Relaxed surfaces of MnFeAl (P63/mmc)

Miller indices refer to the conventional cell with roughly a = 4.2 Å, c = 5.2 Å. A slab's termination, or an adsorbate's site, needn't be the most stable one. Unless it was free, the lattice is the bulk crystal's, which may come from another functional.

A (11-20) slab (10 Al, 10 Fe and 10 Mn atoms, net moment 59.7 μB), relaxed in r2SCAN with the first 6 atoms held:
30
Lattice="5.1709 0 0 0 7.325 0 0 0 22.7382" pbc="T T F"
Mn 0 0 11.369
Mn 2.585 0 11.369
Fe 1.293 2.442 11.369
Al 3.878 2.442 11.369
Al 1.293 4.883 11.369
Fe 3.878 4.883 11.369
Al 3.878 2.403 7.051
Al 1.293 4.922 7.051
Mn 0 0 7.239
Mn 2.585 0 7.239
Fe 1.293 2.448 7.204
Fe 3.878 4.877 7.204
Mn 0 3.663 9.209
Mn 2.585 3.663 9.209
Al 1.293 1.222 9.294
Fe 3.878 1.227 9.254
Fe 1.293 6.098 9.254
Al 3.878 6.103 9.294
Al 1.293 1.222 13.444
Al 3.878 6.103 13.444
Fe 3.878 1.227 13.485
Mn 0 3.663 13.529
Mn 2.585 3.663 13.529
Fe 1.293 6.098 13.485
Mn 0 0 15.5
Mn 2.585 0 15.5
Fe 1.293 2.448 15.534
Fe 3.878 4.877 15.534
Al 3.878 2.403 15.687
Al 1.293 4.922 15.687

A (0001) slab (6 Al, 6 Fe and 6 Mn atoms, net moment 35.3 μB), relaxed in r2SCAN with the first 6 atoms held:
18
Lattice="4.2291 0 0 -2.1146 3.6625 0 0 0 28.4999" pbc="T T F"
Mn 0 0 12.311
Fe 2.115 1.221 13.604
Al 0 2.442 13.604
Mn 0 0 14.896
Al 2.115 1.221 16.189
Fe 0 2.442 16.189
Mn 0 0 7.173
Al 0 2.442 8.429
Fe 2.115 1.221 8.581
Mn 0 0 9.728
Al 2.115 1.221 11.047
Fe 0 2.442 11.039
Mn 0 0 17.505
Al 0 2.442 18.707
Fe 2.115 1.221 18.757
Mn 0 0 20.146
Fe 0 2.442 21.198
Al 2.115 1.221 21.292

A (10-12) slab (10 Al, 10 Fe and 10 Mn atoms, net moment 61 μB), relaxed in r2SCAN with the first 10 atoms held:
30
Lattice="4.2291 0 0 0 8.9663 0 0 0 23.4328" pbc="T T F"
Fe 0 1.733 9.956
Al 2.115 6.216 9.956
Fe 2.115 4.221 11.364
Al 0 8.704 11.364
Mn 2.115 1.481 11.716
Mn 0 5.964 11.716
Al 0 3.224 12.068
Fe 2.115 7.707 12.068
Fe 0 1.229 13.477
Al 2.115 5.712 13.477
Fe 2.115 1.396 7.168
Al 0 5.69 7.172
Mn 0 2.971 7.502
Mn 2.115 7.369 7.482
Al 0 0.215 7.774
Fe 2.115 4.748 7.937
Fe 0 7.231 9.248
Al 2.115 2.768 9.303
Mn 2.115 0.015 9.542
Mn 0 4.473 9.618
Mn 0 7.455 13.814
Mn 2.115 2.947 13.891
Al 2.115 0.194 14.13
Fe 0 4.697 14.185
Fe 2.115 7.18 15.495
Al 0 2.747 15.659
Mn 0 8.957 15.931
Mn 2.115 4.559 15.951
Fe 2.115 1.566 16.265
Al 0 6.238 16.261

A (10-10) slab (6 Al, 6 Fe and 6 Mn atoms, net moment 36 μB), relaxed in r2SCAN with the first 8 atoms held:
18
Lattice="4.2291 0 0 0 5.1709 0 0 0 25.2675" pbc="T T F"
Mn 2.115 0 10.803
Mn 2.115 2.585 10.803
Al 0 1.293 12.023
Fe 0 3.878 12.023
Fe 2.115 1.293 13.244
Al 2.115 3.878 13.244
Mn 0 0 14.465
Mn 0 2.585 14.465
Mn 0 2.494 7.327
Al 2.115 1.101 8.387
Fe 2.115 3.621 8.376
Fe 0 1.448 9.628
Al 0 4.025 9.579
Fe 2.115 4.033 15.639
Al 2.115 1.44 15.688
Fe 0 1.035 16.892
Al 0 3.687 16.88
Mn 2.115 5.08 17.94

A (21-30) slab (16 Al, 16 Fe and 16 Mn atoms, net moment 96.5 μB), relaxed in r2SCAN with the first 18 atoms held:
48
Lattice="5.1709 0 0 0 11.1892 0 0 0 25.3544" pbc="T T F"
Fe 1.293 3.197 10.831
Al 3.878 3.197 10.831
Mn 0 0.799 11.293
Mn 2.585 0.799 11.293
Al 1.293 9.591 11.754
Fe 3.878 9.591 11.754
Fe 1.293 7.193 12.216
Al 3.878 7.193 12.216
Mn 0 4.795 12.677
Mn 2.585 4.795 12.677
Al 1.293 2.398 13.139
Fe 3.878 2.398 13.139
Fe 1.293 0 13.6
Al 3.878 0 13.6
Mn 0 8.791 14.061
Mn 2.585 8.791 14.061
Al 1.293 6.394 14.523
Fe 3.878 6.394 14.523
Mn 2.745 0.035 7.25
Al 5.096 8.943 7.457
Fe 2.453 8.749 7.814
Al 3.806 6.524 7.988
Fe 1.252 6.58 8.143
Mn 2.562 4.043 8.579
Mn 5.141 4.097 8.587
Al 1.192 1.631 8.876
Fe 3.78 1.638 9.034
Fe 1.365 10.304 9.324
Al 3.915 10.348 9.45
Mn 0.031 7.979 9.964
Mn 2.588 7.933 10.067
Al 1.296 5.596 10.395
Fe 3.889 5.616 10.354
Fe 1.303 3.975 15
Al 3.882 3.994 14.959
Mn 0.002 1.657 15.287
Mn 2.616 1.611 15.39
Al 1.33 10.431 15.905
Fe 3.95 10.476 16.031
Fe 1.194 7.953 16.32
Al 3.777 7.96 16.479
Mn 2.556 5.494 16.767
Mn 5.147 5.548 16.775
Fe 3.837 3.01 17.212
Al 1.22 3.067 17.366
Fe 5.039 0.842 17.54
Al 2.511 0.648 17.897
Mn 0.159 9.556 18.104

A (11-24) slab (20 Al, 20 Fe and 20 Mn atoms, net moment 120.2 μB), relaxed in r2SCAN with the first 24 atoms held:
60
Lattice="7.325 0 0 0 9.9136 0 0 0 24.2065" pbc="T T F"
Mn 3.663 0.893 10.449
Al 2.442 3.371 10.449
Fe 4.883 3.371 10.449
Mn 3.663 5.85 10.449
Fe 2.442 8.328 10.449
Al 4.883 8.328 10.449
Fe 1.221 1.567 11.552
Al 6.104 1.567 11.552
Mn 0 4.046 11.552
Al 1.221 6.524 11.552
Fe 6.104 6.524 11.552
Mn 0 9.002 11.552
Mn 3.663 2.242 12.655
Fe 2.442 4.72 12.655
Al 4.883 4.72 12.655
Mn 3.663 7.198 12.655
Al 2.442 9.677 12.655
Fe 4.883 9.677 12.655
Mn 0 0.437 13.758
Al 1.221 2.916 13.758
Fe 6.104 2.916 13.758
Mn 0 5.394 13.758
Fe 1.221 7.873 13.758
Al 6.104 7.873 13.758
Mn 0.071 1.308 7.186
Al 1.221 3.844 7.218
Fe 6.083 3.957 7.225
Mn 7.254 6.265 7.186
Al 6.104 8.801 7.218
Fe 1.242 8.914 7.225
Al 4.87 1.968 8.177
Mn 3.676 4.472 8.223
Al 2.455 6.925 8.177
Mn 3.649 9.429 8.223
Fe 2.421 2.05 8.338
Fe 4.904 7.007 8.338
Mn 7.294 2.708 9.342
Mn 0.031 7.664 9.342
Fe 6.107 0.227 9.384
Al 1.233 0.254 9.411
Fe 1.218 5.184 9.384
Al 6.092 5.211 9.411
Fe 2.445 1.104 14.822
Al 4.896 1.077 14.795
Al 2.429 6.033 14.795
Fe 4.88 6.06 14.822
Mn 3.694 3.58 14.864
Mn 3.631 8.536 14.864
Fe 1.241 4.237 15.868
Fe 6.084 9.194 15.868
Mn 7.312 1.815 15.983
Al 6.118 4.319 16.029
Mn 0.013 6.772 15.983
Al 1.207 9.276 16.029
Mn 3.733 0.022 17.021
Fe 4.904 2.33 16.982
Al 2.441 2.443 16.988
Mn 3.592 4.979 17.021
Fe 2.421 7.287 16.982
Al 4.884 7.4 16.988

A (10-13) slab (28 Al, 28 Fe and 28 Mn atoms, net moment 169.5 μB), relaxed in r2SCAN with the first 30 atoms held:
84
Lattice="4.2291 0 0 0 24.2869 0 0 0 25.1969" pbc="T T F"
Fe 0 7.171 10.909
Fe 2.115 19.314 10.909
Mn 0 9.931 11.039
Mn 2.115 22.074 11.039
Fe 2.115 0.547 11.169
Fe 0 12.69 11.169
Al 2.115 11.586 11.689
Al 0 23.729 11.689
Mn 0 2.202 11.819
Mn 2.115 14.345 11.819
Al 0 4.962 11.949
Al 2.115 17.105 11.949
Fe 2.115 3.857 12.468
Fe 0 16 12.468
Mn 2.115 6.617 12.598
Mn 0 18.76 12.598
Fe 2.115 9.376 12.728
Fe 0 21.52 12.728
Al 0 8.272 13.248
Al 2.115 20.415 13.248
Mn 0 11.031 13.378
Mn 2.115 23.175 13.378
Al 2.115 1.648 13.508
Al 0 13.791 13.508
Fe 0 0.543 14.028
Fe 2.115 12.687 14.028
Mn 0 3.303 14.158
Mn 2.115 15.446 14.158
Fe 0 6.062 14.288
Fe 2.115 18.206 14.288
Mn 0 24.152 7.211
Al 0 2.748 7.325
Al 2.115 15.018 7.334
Fe 2.115 1.701 7.923
Mn 2.115 4.31 7.928
Fe 0 13.906 7.912
Mn 0 16.495 7.933
Fe 2.115 7.295 8.094
Fe 0 19.457 8.112
Al 0 6.04 8.513
Al 2.115 18.195 8.506
Mn 0 8.805 8.701
Mn 2.115 20.978 8.694
Al 0 11.566 8.821
Al 2.115 23.688 8.825
Mn 2.115 13.216 9.419
Fe 0 22.632 9.435
Mn 0 1.064 9.497
Fe 2.115 10.485 9.473
Fe 0 3.866 9.627
Fe 2.115 16.022 9.653
Al 2.115 2.763 10.186
Mn 2.115 5.547 10.216
Al 0 14.925 10.209
Mn 0 17.714 10.214
Al 2.115 8.296 10.437
Al 0 20.444 10.443
Al 2.115 4.938 14.76
Al 0 17.076 14.754
Mn 2.115 7.686 14.981
Al 2.115 10.471 15.011
Mn 0 19.806 14.982
Al 0 22.595 14.988
Fe 2.115 21.498 15.544
Fe 0 9.368 15.57
Fe 2.115 2.748 15.724
Mn 0 12.169 15.7
Mn 2.115 0.017 15.778
Fe 0 14.888 15.762
Al 0 1.668 16.376
Al 2.115 13.833 16.372
Mn 0 4.428 16.496
Mn 2.115 16.542 16.503
Al 0 7.193 16.684
Al 2.115 19.325 16.691
Fe 2.115 5.938 17.103
Fe 0 18.063 17.084
Mn 2.115 8.923 17.269
Fe 2.115 11.532 17.274
Mn 0 21.025 17.264
Fe 0 23.614 17.285
Al 0 10.486 17.872
Al 2.115 22.502 17.863
Mn 0 13.368 17.986

A (11-23) slab (32 Al, 32 Fe and 32 Mn atoms, net moment 196.5 μB), relaxed in r2SCAN with the first 40 atoms held:
96
Lattice="8.9663 0 0 2.9821 13.3721 0 0 0 24.9681" pbc="T T F"
Al 7.213 1.891 10.48
Fe 6.216 4.119 10.48
Al 4.221 8.577 10.48
Fe 3.224 10.805 10.48
Mn 4.473 2.002 10.814
Mn 10.447 8.688 10.814
Al 1.733 2.113 11.148
Fe 8.704 6.57 11.148
Al 7.707 8.799 11.148
Fe 5.712 13.256 11.148
Mn 5.964 6.682 11.482
Mn 11.938 13.368 11.482
Fe 6.216 0.107 11.816
Al 4.221 4.564 11.816
Fe 3.224 6.793 11.816
Al 10.195 11.25 11.816
Mn 1.481 4.675 12.15
Mn 7.455 11.361 12.15
Fe 8.704 2.558 12.484
Al 7.707 4.787 12.484
Fe 5.712 9.244 12.484
Al 4.715 11.473 12.484
Mn 5.964 2.669 12.818
Mn 2.972 9.355 12.818
Al 4.221 0.552 13.152
Fe 3.224 2.78 13.152
Al 10.195 7.238 13.152
Fe 9.198 9.466 13.152
Mn 1.481 0.663 13.486
Mn 7.455 7.349 13.486
Al 7.707 0.774 13.82
Fe 5.712 5.231 13.82
Al 4.715 7.46 13.82
Fe 2.72 11.917 13.82
Mn 2.972 5.343 14.154
Mn 8.946 12.029 14.154
Al 1.229 3.225 14.488
Fe 9.198 5.454 14.488
Al 7.203 9.911 14.488
Fe 6.206 12.14 14.488
Al 4.888 7.401 7.429
Fe 7.942 0.684 7.46
Mn 2.848 5.374 7.53
Mn 8.834 12.093 7.508
Al 1.183 3.202 7.817
Fe 9.276 5.525 7.831
Al 7.166 9.917 7.838
Fe 6.283 12.223 7.824
Mn 7.43 3.268 8.117
Mn 4.43 9.972 8.122
Al 4.75 3.445 8.428
Al 10.72 10.148 8.423
Fe 5.845 1.188 8.501
Fe 2.781 7.901 8.536
Mn 2.967 1.328 8.772
Mn 8.959 8.022 8.766
Al 4.107 12.577 9.032
Al 7.119 5.896 9.063
Fe 9.253 1.484 9.239
Fe 6.287 8.182 9.232
Mn 4.446 5.951 9.528
Mn 10.43 12.645 9.505
Fe 2.744 3.884 9.773
Fe 8.722 10.572 9.78
Al 1.743 6.149 9.857
Al 7.719 12.835 9.857
Mn 8.92 4.05 10.129
Mn 5.928 10.732 10.127
Mn 7.448 3.389 14.839
Mn 4.461 10.076 14.84
Al 4.684 3.455 15.106
Al 10.67 10.141 15.116
Fe 5.715 1.207 15.192
Fe 2.714 7.878 15.192
Mn 9.01 7.995 15.44
Mn 3.025 1.305 15.463
Fe 9.138 1.435 15.73
Fe 6.124 8.105 15.733
Al 7.274 5.962 15.91
Al 4.294 12.664 15.93
Mn 4.474 6.008 16.198
Mn 10.437 12.703 16.2
Fe 8.668 10.54 16.429
Fe 2.664 3.774 16.47
Al 1.709 6.095 16.543
Al 7.677 12.802 16.541
Mn 6.023 10.69 16.847
Mn 9.024 3.978 16.852
Fe 6.106 4.101 17.122
Al 4.247 8.611 17.131
Al 7.259 1.907 17.151
Fe 3.116 10.811 17.158
Mn 10.501 8.806 17.442
Fe 1.647 1.872 17.509
Mn 4.503 2.124 17.455
Al 7.634 8.64 17.538
